Relaxed surfaces of Co2GaGe (Fm-3m)

Miller indices refer to the conventional cell with roughly a = 5.7 Å. A slab's termination, or an adsorbate's site, needn't be the most stable one. Unless it was free, the lattice is the bulk crystal's, which may come from another functional.

A (110) slab (8 Co, 4 Ga and 4 Ge atoms, net moment 1.1 μB), relaxed in RPBE:
16
Lattice="4.1378 0 0 0 5.8517 0 0 0 20.2267" pbc="T T F"
Ga 0 0 6.743
Ge 0 2.926 6.919
Co 2.069 1.482 7.156
Co 2.069 4.369 7.156
Ge 2.069 0 9.04
Co 0 1.471 9.148
Ga 2.069 2.926 9.09
Co 0 4.381 9.148
Ga 0 0 11.137
Co 2.069 1.455 11.078
Co 2.069 4.397 11.078
Ge 0 2.926 11.186
Co 0 1.444 13.071
Co 0 4.408 13.071
Ge 2.069 0 13.308
Ga 2.069 2.926 13.483

A (110) slab with H added as an adsorbate (16 Co, 8 Ga, 8 Ge and 1 H atoms, net moment 2 μB), relaxed in RPBE with the first 16 atoms held:
33
Lattice="4.1378 5.8517 0 -4.1378 5.8517 0 0 0 20.2267" pbc="T T F"
Ga 0 0 5.493
Ga 0 5.852 5.493
Ge 0 2.926 5.669
Ge 0 8.778 5.669
Co -2.069 4.369 5.906
Co 2.069 4.369 5.906
Co -2.069 7.334 5.906
Co 2.069 7.334 5.906
Ga -2.069 2.926 7.84
Ga 2.069 2.926 7.84
Ge -2.069 5.852 7.79
Ge 2.069 5.852 7.79
Co 0 1.471 7.899
Co 0 4.381 7.899
Co 0 7.323 7.899
Co 0 10.232 7.899
Co -2.076 4.4 9.84
Co 2.076 4.397 9.842
Co -2.062 7.307 9.842
Co 2.062 7.303 9.84
Ga 0.001 0.031 9.894
Ge -0.001 2.926 9.883
Ga 0.001 5.821 9.894
Ge 0.003 8.778 9.93
Co -0.007 1.575 11.846
Co -0.007 4.277 11.846
Co -0.001 7.227 11.817
Co -0.001 10.328 11.817
Ge -2.07 5.85 12.082
Ge 2.068 5.853 12.082
Ga -1.967 8.778 12.138
Ga 1.97 8.778 12.148
H 0.062 2.926 12.888

A (110) slab with H added as an adsorbate (16 Co, 8 Ga, 8 Ge and 1 H atoms, net moment 2.7 μB), relaxed in RPBE with the first 16 atoms held:
33
Lattice="4.1378 5.8517 0 -4.1378 5.8517 0 0 0 20.2267" pbc="T T F"
Ga 0 0 5.493
Ga 0 5.852 5.493
Ge 0 2.926 5.669
Ge 0 8.778 5.669
Co -2.069 4.369 5.906
Co 2.069 4.369 5.906
Co -2.069 7.334 5.906
Co 2.069 7.334 5.906
Ga -2.069 2.926 7.84
Ga 2.069 2.926 7.84
Ge -2.069 5.852 7.79
Ge 2.069 5.852 7.79
Co 0 1.471 7.899
Co 0 4.381 7.899
Co 0 7.323 7.899
Co 0 10.232 7.899
Co -2.101 4.393 9.845
Co 2.108 4.393 9.847
Co -2.075 7.305 9.826
Co 2.075 7.303 9.826
Ga 0.001 0.003 9.905
Ge 0.001 2.925 9.925
Ga 0.001 5.841 9.872
Ge 0.002 8.755 9.92
Co 0 1.458 11.837
Co 0.006 4.408 11.798
Co -0.002 7.277 11.804
Co 0.01 10.194 11.891
Ge -2.056 5.842 12.03
Ge 2.063 5.844 12.031
Ga -2.046 2.943 12.204
Ga 2.054 2.945 12.204
H -0.001 9.998 13.384
